Relaxed structures: Pnma CaSnO3(010) on I-4 Hg2GeSe4(001)

2 cells of CaSnO3(010) on 2 of Hg2GeSe4(001), with [001] along [010]; the film is strained by +4.0% and +0.8% in the plane and −1.4% along its normal. The learned potential PET-MAD placed the film on the substrate, for up to three pairs of terminations. DFT then relaxed up to 6 Å on each side of the interface, with the rest of the substrate held and the rest of the film rigid, and the same atoms of each slab alone.

The interface (20 Ca, 8 Ge, 16 Hg, 60 O, 32 Se and 20 Sn atoms), relaxed in r2SCAN+rVV10:
156
Lattice="0 5.7278 0 -11.4556 0 0 0 0 53.76" pbc="T T F"
Hg -2.869 0 6.696
Se -10.265 1.366 6.821
Se -6.923 4.375 6.816
Se -4.727 1.613 6.945
Se -1.006 4.122 6.948
Hg -8.589 2.868 8.179
Ge -11.277 0.021 8.384
Ge -5.908 5.713 8.382
Hg -2.868 2.866 8.686
Se -1.426 1.017 9.902
Se -7.272 1.161 9.905
Se -9.914 4.573 9.903
Se -4.305 4.714 9.9
Hg -5.728 2.864 11.236
Hg 0 2.864 11.236
Se -9.679 1.368 12.576
Se -3.952 1.368 12.576
Se -7.504 4.359 12.576
Se -1.776 4.359 12.576
Hg -5.728 0 14.069
Hg 0 0 14.069
Ge -8.592 2.864 14.069
Ge -2.864 2.864 14.069
Se -7.096 1.776 15.563
Se -1.368 1.776 15.563
Se -10.087 3.952 15.563
Se -4.359 3.952 15.563
Hg -8.592 0 16.902
Hg -2.864 0 16.902
Se -10.368 1.496 18.241
Se -4.64 1.496 18.241
Se -6.815 4.232 18.241
Se -1.088 4.232 18.241
Ge -5.728 0 19.735
Ge 0 0 19.735
Hg -8.592 2.864 19.735
Hg -2.864 2.864 19.735
Se -7.223 1.088 21.228
Se -1.496 1.088 21.228
Se -9.96 4.64 21.228
Se -4.232 4.64 21.228
Hg -5.685 2.836 22.535
Hg -11.443 2.861 22.561
Se -7.557 4.287 23.835
Se -9.768 1.254 23.897
Se -1.799 4.306 23.891
Se -3.992 1.411 23.993
Ge -8.612 2.715 25.316
Hg -5.783 5.504 25.332
Hg -0.348 0.118 25.433
Ge -2.941 2.922 25.508
Se -9.976 4.094 26.723
Se -6.957 1.896 26.785
Se -1.25 2.046 26.91
Se -3.898 4.588 26.888
Hg -7.773 4.752 27.771
O -6.394 5.509 29.187
O -9.241 0.39 29.287
O -0.699 5.457 29.254
O -3.578 0.43 29.391
Sn -1.791 1.433 29.582
Sn -7.552 1.564 29.612
Sn -10.46 4.438 29.643
Sn -4.574 4.398 29.598
O -8.784 3.228 29.933
O -0.2 2.746 30.019
O -5.953 2.801 29.959
O -3.056 3.103 30.021
O -7.728 0.953 31.523
Ca -10.166 1.588 31.501
Ca -4.387 1.574 31.456
Ca -7.263 4.34 31.531
Ca -1.562 4.293 31.472
O -4.928 4.963 31.521
O -1.979 0.916 31.55
O -10.63 4.996 31.566
O -5.841 2.68 33.045
O -8.712 3.221 33.034
O -0.109 2.685 33.066
O -2.976 3.225 33.051
Sn -7.534 1.529 33.472
Sn -1.806 1.518 33.474
Sn -10.408 4.386 33.485
Sn -4.669 4.379 33.466
O -9.214 0.358 33.88
O -3.501 0.353 33.88
O -6.37 5.541 33.873
O -0.618 5.564 33.927
Ca -10.67 1.459 35.406
Ca -4.942 1.459 35.406
O -7.305 2.125 35.408
O -1.577 2.125 35.408
O -10.162 3.787 35.408
O -4.434 3.787 35.408
Ca -7.803 4.442 35.41
Ca -2.075 4.442 35.41
O -9.231 0.37 36.944
O -3.503 0.37 36.944
O -6.366 5.542 36.94
O -0.639 5.542 36.94
Sn -7.528 1.524 37.353
Sn -1.8 1.524 37.353
Sn -10.392 4.388 37.352
Sn -4.665 4.388 37.352
O -5.827 2.678 37.762
O -0.099 2.678 37.762
O -8.691 3.234 37.767
O -2.963 3.234 37.767
O -7.752 0.924 39.297
O -2.024 0.924 39.297
Ca -10.114 1.589 39.297
Ca -4.386 1.589 39.297
Ca -7.253 4.333 39.298
Ca -1.525 4.333 39.298
O -10.623 4.987 39.297
O -4.895 4.987 39.297
O -5.827 2.677 40.831
O -0.099 2.677 40.831
O -8.692 3.232 40.828
O -2.964 3.232 40.828
Sn -7.528 1.524 41.242
Sn -1.8 1.524 41.242
Sn -10.391 4.387 41.242
Sn -4.663 4.387 41.242
O -9.229 0.37 41.652
O -3.501 0.37 41.652
O -6.365 5.542 41.655
O -0.637 5.542 41.655
Ca -10.677 1.469 43.157
Ca -4.949 1.469 43.157
O -7.296 2.132 43.182
O -1.568 2.132 43.182
O -10.159 3.781 43.182
O -4.431 3.781 43.182
Ca -7.814 4.444 43.161
Ca -2.086 4.444 43.161
O -9.269 0.404 44.708
O -3.541 0.404 44.708
O -6.406 5.507 44.709
O -0.678 5.507 44.709
Sn -7.513 1.549 45.131
Sn -1.785 1.549 45.131
Sn -10.378 4.363 45.133
Sn -4.65 4.363 45.133
O -5.771 2.625 45.516
O -0.044 2.625 45.516
O -8.636 3.287 45.516
O -2.908 3.287 45.516
Ca -10.056 1.335 46.823
Ca -4.328 1.335 46.823
Ca -7.192 4.576 46.828
Ca -1.464 4.576 46.828
O -7.785 1.005 47.051
O -2.058 1.005 47.051
O -10.65 4.906 47.053
O -4.922 4.906 47.053

The strained slab of Pnma CaSnO3(010) alone (20 Ca, 60 O and 20 Sn atoms), relaxed in r2SCAN+rVV10:
100
Lattice="0 5.7278 0 -11.4556 0 0 0 0 32" pbc="T T F"
O -9.256 0.419 7.108
O -3.528 0.42 7.108
O -6.393 5.492 7.107
O -0.665 5.492 7.107
Sn -7.511 1.427 7.474
Sn -1.784 1.427 7.474
Sn -10.376 4.485 7.474
Sn -4.648 4.485 7.474
O -5.974 2.779 7.778
O -0.246 2.779 7.778
O -8.838 3.133 7.777
O -3.11 3.134 7.778
Ca -10.148 1.618 9.297
Ca -4.421 1.619 9.296
Ca -7.285 4.295 9.296
Ca -1.557 4.294 9.296
O -7.764 0.917 9.4
O -2.036 0.917 9.4
O -10.629 4.995 9.4
O -4.902 4.995 9.4
O -5.86 2.696 10.871
O -0.133 2.696 10.871
O -8.725 3.217 10.868
O -2.997 3.216 10.868
Sn -7.545 1.524 11.328
Sn -1.818 1.524 11.328
Sn -10.408 4.39 11.327
Sn -4.681 4.39 11.327
O -9.22 0.351 11.752
O -3.492 0.35 11.753
O -6.355 5.565 11.755
O -0.627 5.565 11.755
Ca -10.675 1.463 13.256
Ca -4.947 1.463 13.256
O -7.31 2.128 13.258
O -1.583 2.128 13.258
O -10.167 3.79 13.258
O -4.439 3.79 13.258
Ca -7.808 4.446 13.259
Ca -2.08 4.446 13.259
O -9.236 0.373 14.793
O -3.508 0.373 14.793
O -6.372 5.545 14.79
O -0.644 5.545 14.79
Sn -7.533 1.528 15.202
Sn -1.805 1.528 15.202
Sn -10.397 4.391 15.202
Sn -4.67 4.391 15.202
O -5.832 2.681 15.612
O -0.104 2.681 15.612
O -8.696 3.237 15.616
O -2.968 3.237 15.616
O -7.757 0.927 17.147
O -2.029 0.927 17.147
Ca -10.119 1.593 17.147
Ca -4.391 1.593 17.147
Ca -7.258 4.336 17.148
Ca -1.53 4.336 17.148
O -10.628 4.991 17.147
O -4.9 4.991 17.147
O -5.832 2.681 18.681
O -0.104 2.681 18.681
O -8.697 3.235 18.678
O -2.969 3.235 18.678
Sn -7.533 1.527 19.092
Sn -1.806 1.527 19.092
Sn -10.396 4.39 19.091
Sn -4.669 4.39 19.091
O -9.235 0.373 19.502
O -3.507 0.373 19.502
O -6.37 5.546 19.505
O -0.642 5.546 19.505
Ca -10.682 1.473 21.007
Ca -4.954 1.473 21.007
O -7.301 2.135 21.032
O -1.573 2.135 21.032
O -10.164 3.785 21.032
O -4.436 3.785 21.032
Ca -7.819 4.448 21.011
Ca -2.092 4.448 21.011
O -9.274 0.408 22.558
O -3.546 0.408 22.558
O -6.411 5.511 22.559
O -0.683 5.511 22.559
Sn -7.518 1.552 22.981
Sn -1.79 1.552 22.981
Sn -10.383 4.366 22.983
Sn -4.655 4.366 22.983
O -5.777 2.628 23.366
O -0.049 2.628 23.366
O -8.641 3.291 23.366
O -2.913 3.291 23.366
Ca -10.061 1.338 24.672
Ca -4.333 1.338 24.672
Ca -7.197 4.579 24.677
Ca -1.47 4.579 24.677
O -7.79 1.008 24.901
O -2.063 1.008 24.901
O -10.655 4.91 24.903
O -4.927 4.91 24.903

The interface (20 Ca, 8 Ge, 16 Hg, 60 O, 32 Se and 20 Sn atoms), relaxed in r2SCAN+rVV10:
156
Lattice="0 5.7278 0 -11.4556 0 0 0 0 53.76" pbc="T T F"
Hg -2.869 0 6.522
Se -10.265 1.366 6.647
Se -6.923 4.375 6.643
Se -4.727 1.613 6.772
Se -1.006 4.122 6.775
Hg -8.589 2.868 8.005
Ge -11.277 0.021 8.211
Ge -5.908 5.713 8.209
Hg -2.868 2.866 8.513
Se -1.426 1.017 9.729
Se -7.272 1.161 9.732
Se -9.914 4.573 9.729
Se -4.305 4.714 9.727
Hg -5.728 2.864 11.063
Hg 0 2.864 11.063
Se -9.679 1.368 12.402
Se -3.952 1.368 12.402
Se -7.504 4.359 12.402
Se -1.776 4.359 12.402
Hg -5.728 0 13.896
Hg 0 0 13.896
Ge -8.592 2.864 13.896
Ge -2.864 2.864 13.896
Se -7.096 1.776 15.389
Se -1.368 1.776 15.389
Se -10.087 3.952 15.389
Se -4.359 3.952 15.389
Hg -8.592 0 16.729
Hg -2.864 0 16.729
Se -10.368 1.496 18.068
Se -4.64 1.496 18.068
Se -6.815 4.232 18.068
Se -1.088 4.232 18.068
Ge -5.728 0 19.562
Ge 0 0 19.562
Hg -8.592 2.864 19.562
Hg -2.864 2.864 19.562
Se -7.223 1.088 21.055
Se -1.496 1.088 21.055
Se -9.96 4.64 21.055
Se -4.232 4.64 21.055
Hg -5.758 2.887 22.398
Hg -0.008 2.867 22.369
Se -3.912 1.436 23.636
Se -7.491 4.439 23.729
Se -9.66 1.404 23.757
Se -1.751 4.3 23.76
Hg -0.12 0.218 25.146
Hg -5.468 5.677 25.121
Ge -8.597 2.974 25.206
Ge -2.861 2.837 25.295
Se -6.998 1.82 26.593
Se -4.415 3.891 26.677
Se -10.176 3.951 26.689
Se -1.775 1.372 26.752
Hg -8.824 0.366 27.531
O -9.984 0.586 29.402
O -7.169 4.747 29.421
O -4.145 0.675 29.469
Ca -3.539 4.245 29.542
O -1.288 4.606 29.468
Ca -6.353 1.145 29.618
Ca -0.82 1.071 29.623
Ca -9.391 4.063 29.738
O -7.978 2.352 30.865
O -5.088 2.989 30.899
O -2.205 2.333 31.003
O -10.843 2.843 30.965
Sn -6.791 4.109 31.306
Sn -9.646 1.183 31.36
Sn -3.92 1.238 31.36
Sn -1.071 4.052 31.365
O -11.354 0.046 31.787
O -5.689 0.119 31.785
O -8.566 5.176 31.794
O -2.781 5.23 31.822
Ca -7.07 1.18 33.341
Ca -1.361 1.151 33.3
O -9.407 1.817 33.297
O -3.729 1.838 33.303
O -6.583 3.496 33.273
O -0.826 3.468 33.309
Ca -4.232 4.153 33.305
Ca -9.95 4.122 33.356
O -11.367 0.065 34.827
O -5.639 0.065 34.827
O -8.503 5.238 34.823
O -2.775 5.238 34.823
Sn -9.665 1.22 35.236
Sn -3.937 1.22 35.236
Sn -6.801 4.084 35.236
Sn -1.073 4.084 35.236
O -7.963 2.373 35.645
O -2.236 2.373 35.645
O -10.828 2.93 35.65
O -5.1 2.93 35.65
O -9.888 0.62 37.18
O -4.16 0.62 37.18
Ca -6.523 1.285 37.18
Ca -0.795 1.285 37.18
Ca -9.39 4.029 37.181
Ca -3.662 4.029 37.181
O -7.032 4.683 37.18
O -1.304 4.683 37.18
O -7.964 2.373 38.714
O -2.236 2.373 38.714
O -10.829 2.928 38.711
O -5.101 2.928 38.711
Sn -9.665 1.22 39.125
Sn -3.937 1.22 39.125
Sn -6.8 4.082 39.125
Sn -1.072 4.082 39.125
O -11.366 0.066 39.535
O -5.638 0.066 39.535
O -8.502 5.238 39.538
O -2.774 5.238 39.538
Ca -7.079 1.155 41.068
Ca -1.351 1.155 41.068
O -9.442 1.821 41.07
O -3.714 1.821 41.07
O -6.571 3.483 41.069
O -0.843 3.483 41.069
Ca -9.94 4.138 41.071
Ca -4.212 4.138 41.071
O -11.367 0.065 42.605
O -5.639 0.065 42.605
O -8.503 5.238 42.602
O -2.775 5.238 42.602
Sn -9.674 1.219 43.009
Sn -3.946 1.219 43.009
Sn -6.809 4.081 43.01
Sn -1.081 4.081 43.01
O -7.976 2.376 43.451
O -2.248 2.376 43.451
O -10.839 2.927 43.453
O -5.111 2.927 43.453
O -9.896 0.619 44.938
O -4.168 0.619 44.938
O -7.035 4.682 44.938
O -1.307 4.682 44.938
Ca -6.548 1.296 45.036
Ca -0.82 1.296 45.036
Ca -9.412 4.006 45.037
Ca -3.684 4.006 45.037
O -8.094 2.468 46.549
O -2.366 2.468 46.549
O -10.962 2.83 46.548
O -5.234 2.83 46.548
Sn -9.635 1.127 46.869
Sn -3.907 1.127 46.869
Sn -6.771 4.174 46.869
Sn -1.043 4.174 46.869
O -11.382 0.118 47.233
O -5.654 0.118 47.233
O -8.52 5.181 47.231
O -2.792 5.181 47.231

The strained slab of Pnma CaSnO3(010) alone (20 Ca, 60 O and 20 Sn atoms), relaxed in r2SCAN+rVV10:
100
Lattice="0 5.7278 0 -11.4556 0 0 0 0 32" pbc="T T F"
O -9.929 0.698 7.103
O -4.201 0.698 7.103
O -7.064 4.612 7.103
O -1.338 4.611 7.103
Ca -6.462 1.034 7.338
Ca -0.735 1.033 7.337
Ca -9.325 4.276 7.337
Ca -3.599 4.276 7.337
O -7.912 2.326 8.635
O -2.183 2.325 8.637
O -10.775 2.984 8.636
O -5.047 2.984 8.635
Sn -9.65 1.248 9.015
Sn -3.922 1.248 9.016
Sn -6.785 4.062 9.015
Sn -1.058 4.062 9.015
O -11.4 0.098 9.446
O -5.672 0.099 9.446
O -8.536 5.211 9.445
O -2.808 5.211 9.445
Ca -7.089 1.165 10.99
Ca -1.361 1.165 10.99
O -9.434 1.826 10.969
O -3.706 1.826 10.969
O -6.568 3.484 10.969
O -0.841 3.484 10.969
Ca -9.953 4.145 10.988
Ca -4.225 4.145 10.989
O -11.368 0.069 12.498
O -5.64 0.069 12.498
O -8.504 5.241 12.495
O -2.776 5.241 12.495
Sn -9.666 1.223 12.907
Sn -3.938 1.223 12.907
Sn -6.802 4.087 12.907
Sn -1.074 4.087 12.907
O -7.964 2.376 13.317
O -2.237 2.376 13.317
O -10.829 2.933 13.321
O -5.101 2.933 13.321
O -9.889 0.623 14.852
O -4.161 0.623 14.852
Ca -6.524 1.288 14.852
Ca -0.796 1.288 14.852
Ca -9.391 4.032 14.852
Ca -3.663 4.032 14.852
O -7.032 4.686 14.852
O -1.305 4.686 14.852
O -7.965 2.376 16.386
O -2.237 2.376 16.386
O -10.829 2.931 16.383
O -5.102 2.931 16.383
Sn -9.666 1.223 16.797
Sn -3.938 1.223 16.797
Sn -6.801 4.085 16.797
Sn -1.073 4.085 16.797
O -11.367 0.069 17.206
O -5.639 0.069 17.206
O -8.503 5.241 17.209
O -2.775 5.241 17.209
Ca -7.08 1.158 18.74
Ca -1.352 1.158 18.74
O -9.443 1.824 18.742
O -3.715 1.824 18.742
O -6.571 3.486 18.741
O -0.844 3.486 18.741
Ca -9.941 4.141 18.743
Ca -4.213 4.141 18.743
O -11.368 0.069 20.277
O -5.64 0.069 20.277
O -8.504 5.241 20.273
O -2.776 5.241 20.273
Sn -9.675 1.222 20.68
Sn -3.947 1.222 20.68
Sn -6.81 4.084 20.681
Sn -1.082 4.084 20.681
O -7.976 2.379 21.123
O -2.249 2.379 21.123
O -10.84 2.93 21.124
O -5.112 2.93 21.124
O -9.897 0.622 22.609
O -4.169 0.622 22.609
O -7.036 4.685 22.609
O -1.308 4.685 22.609
Ca -6.549 1.299 22.707
Ca -0.821 1.299 22.707
Ca -9.413 4.009 22.708
Ca -3.685 4.009 22.708
O -8.095 2.471 24.221
O -2.367 2.471 24.221
O -10.963 2.833 24.22
O -5.235 2.833 24.22
Sn -9.636 1.13 24.541
Sn -3.908 1.13 24.541
Sn -6.772 4.177 24.541
Sn -1.044 4.177 24.541
O -11.383 0.121 24.904
O -5.655 0.121 24.904
O -8.521 5.184 24.902
O -2.793 5.184 24.902
